Relaxed surfaces of CaNaNi2Ti8N12 (C2/m)

Miller indices refer to the conventional cell with roughly a = 30.6 Å, b = 3.0 Å, c = 5.3 Å, beta = 93.3°. A slab's termination, or an adsorbate's site, needn't be the most stable one. Unless it was free, the lattice is the bulk crystal's, which may come from another functional.

A (100) slab (1 Ca, 12 N, 1 Na, 2 Ni and 8 Ti atoms, net moment 1.2 μB), relaxed in r2SCAN:
24
Lattice="3.0423 0 0 0 5.2706 0 0 0 29.589" pbc="T T F"
Ni 0 2.365 7.788
N 1.521 3.251 8.471
N 0 0.614 8.563
Ti 0 4.215 9.436
Ti 1.521 1.468 9.519
N 1.521 4.991 10.83
N 0 2.343 10.866
Ti 0 0.581 12.104
Ti 1.521 3.233 12.067
N 1.521 1.484 13.143
N 0 4.097 13.088
Ca 0 2.361 14.795
Na 1.521 4.997 14.795
N 1.521 3.239 16.446
N 0 0.626 16.501
Ti 1.521 1.489 17.522
Ti 0 4.141 17.485
N 0 2.38 18.723
N 1.521 5.002 18.759
Ti 1.521 3.255 20.07
Ti 0 0.508 20.153
N 0 4.109 21.026
N 1.521 1.472 21.118
Ni 0 2.358 21.801

A (711) slab (5 Ca, 60 N, 5 Na, 10 Ni and 40 Ti atoms, net moment 4.8 μB), relaxed in r2SCAN:
120
Lattice="6.0856 0 0 -2.0224 18.3077 0 0 0 24.6206" pbc="T T F"
N 2.928 6.103 7.333
N 0.043 6.327 7.539
Ni 1.639 7.424 7.614
Na -0.515 16.884 7.57
Ca 2.557 16.912 7.616
Ti 1.489 4.875 7.739
Ti 4.417 5.059 7.712
N 4.039 14.87 7.697
N -0.029 3.317 7.771
N 3.016 3.331 7.788
N 1.044 14.896 7.771
Ni -0.655 8.033 7.898
N -0.037 0.515 7.991
N 3.04 0.526 7.997
Ti 1.466 1.863 8.038
Ti 4.522 1.935 8.037
N 1.037 12.023 8.047
Ti -0.538 13.695 8.022
Ti 2.537 13.662 8.011
N 1.025 9.152 8.091
N 4.084 12.043 8.059
N 4.08 9.27 8.177
Ti 2.591 10.532 8.217
Ti -0.469 10.603 8.211
Ni 0.119 6.184 9.54
N 4.478 4.928 9.626
N 1.447 4.813 9.672
N 1.476 1.938 9.941
N 4.521 1.962 9.945
Ti -0.011 0.277 10.008
Ti 3.027 0.314 9.99
Ti -0.063 3.599 9.97
Ti 2.975 3.68 9.972
N -0.492 13.594 9.973
N 2.535 13.555 9.956
Ca 1.019 15.495 10.068
Na 4.051 15.489 10.061
N 2.507 17.34 10.106
Ti 1.108 8.907 10.201
Ti 4.114 8.991 10.175
N -0.48 10.643 10.163
N 2.562 10.638 10.179
Ti 1.033 12.214 10.163
Ti 4.04 12.231 10.161
N -0.504 17.371 10.214
N -0.454 7.736 10.505
N 2.597 7.766 10.46
Ni 3.969 6.468 10.668
N -0.026 3.325 11.92
N 3.007 3.414 11.936
Ti 1.42 2.122 12.123
Ni 4.736 4.588 12.101
N -0.025 0.488 12.173
N 3.035 0.481 12.183
Ti 4.519 2.038 12.153
N 1.019 12.074 12.153
N 4.1 12.103 12.199
Ti -0.487 10.735 12.324
Ti 2.547 10.754 12.285
Ca -0.499 14.012 12.31
Na 2.543 14.012 12.31
Ti -0.512 17.289 12.296
Ti 2.539 17.271 12.335
N 1.049 9.229 12.447
N 4.074 9.236 12.438
N 0.987 15.921 12.422
Ni 2.373 5.129 12.519
Ti -0.396 7.594 12.498
Ti 2.591 7.679 12.467
N 4.068 15.95 12.467
N 4.103 6.302 12.684
N 1.049 6.391 12.701
Ni 3.141 3.248 13.953
N 1.477 1.98 14.116
N 4.512 1.95 14.16
Ti 2.995 0.726 14.445
Ti -0.084 0.81 14.419
N -0.495 10.653 14.407
N 2.525 17.387 14.442
N 2.579 10.684 14.515
Ti 1.046 15.793 14.459
Ti 4.053 15.81 14.458
N -0.519 17.381 14.457
Ti 4.134 6.037 14.649
Ti 1.035 9.439 14.612
Ti 4.082 9.402 14.63
Na 1.036 12.535 14.56
Ca 4.068 12.529 14.553
N -0.507 14.431 14.647
Ti 1.087 6.117 14.651
N -0.452 7.779 14.68
N 2.588 7.755 14.675
N 2.552 14.47 14.665
N -0.423 4.904 14.949
N 2.631 4.789 14.995
Ni 0.904 3.533 15.081
N 3.029 0.447 16.444
Ti -0.53 17.421 16.409
Ti 2.496 17.492 16.404
N -0.002 0.564 16.53
Ti 2.587 7.782 16.584
Ti -0.442 7.853 16.582
N 1.06 9.202 16.629
N 4.069 9.191 16.624
Ti -0.461 14.329 16.598
Ti 2.55 14.362 16.61
N 1.003 15.981 16.562
N 4.05 16.002 16.574
Ni 1.678 1.684 16.723
N 1.053 6.4 16.849
N 4.094 6.386 16.833
Ti 2.693 4.658 16.908
Ti -0.466 4.842 16.882
N 4.043 13.128 16.85
N 1.048 13.155 16.924
Ni 5.47 2.292 17.007
Ca 2.53 11.112 17.005
N 0.981 3.389 17.081
Na -0.484 11.14 17.05
N 4.181 3.613 17.288

A (40-1) slab (3 Ca, 36 N, 3 Na, 6 Ni and 24 Ti atoms, net moment 5 μB), relaxed in r2SCAN with the first 26 atoms held:
72
Lattice="3.0423 0 0 1.5211 17.8537 0 0 0 28.1867" pbc="T T F"
Ni 3.042 3.695 11.603
N 1.521 2.294 12.047
Ti 3.042 0.98 12.377
Ti 1.521 15.717 12.434
N 3.042 17.242 12.356
N 3.042 10.624 12.518
Ca 1.521 12.489 12.613
N 3.042 14.354 12.709
Ti 1.521 9.26 12.793
Ti 1.521 6.144 12.85
N 3.042 7.736 12.871
N 3.042 4.83 13.18
Ni 1.521 3.429 13.624
N 3.042 0.868 14.266
Ti 3.042 17.46 14.544
N 1.521 15.902 14.624
Ti 3.042 14.387 14.74
N 1.521 9.223 14.787
Na 3.042 11.148 14.882
Ti 3.042 7.908 15.024
N 1.521 13.072 14.977
N 1.521 6.393 15.14
Ti 3.042 4.835 15.22
N 1.521 3.574 15.498
Ni 3.042 1.013 16.14
N 3.042 17.465 16.584
N 1.521 4.787 7.43
Ti 3.042 3.745 7.824
N 1.521 1.962 7.871
Ca 1.521 15.203 7.903
N 3.042 13.293 8.012
Ti 3.042 0.661 8.146
Ni 1.521 6.464 8.243
N 3.042 17.035 8.162
N 3.042 10.465 8.383
Ti 1.521 12.059 8.358
N 3.042 7.646 8.539
Ti 1.521 9.003 8.574
N 3.042 3.57 9.732
Ti 1.521 2.379 10.015
N 3.042 0.727 10.065
Ti 3.042 16.989 10.171
N 1.521 11.976 10.286
Na 3.042 13.877 10.339
N 1.521 15.74 10.4
N 1.521 9.104 10.533
Ti 3.042 10.644 10.518
Ti 3.042 7.417 10.592
N 1.521 6.305 10.953
N 3.042 14.547 16.938
Ti 1.521 16.223 16.92
Ti 1.521 12.972 16.951
N 3.042 7.93 17.074
Ca 1.521 9.753 17.2
N 3.042 11.619 17.222
Ti 1.521 6.638 17.333
Ti 1.521 3.426 17.367
N 3.042 5.041 17.417
N 3.042 2.147 17.745
Ni 1.521 0.798 18.152
Ti 3.042 14.634 18.887
N 1.521 15.938 18.888
N 1.521 13.22 19.094
Ti 3.042 11.603 19.196
Ti 3.042 5.183 19.344
N 1.521 6.477 19.314
N 1.521 10.443 19.48
N 1.521 3.728 19.649
Ti 3.042 2.219 19.722
Na 3.042 8.449 19.816
Ni 1.521 17.548 19.826
N 1.521 0.903 20.11
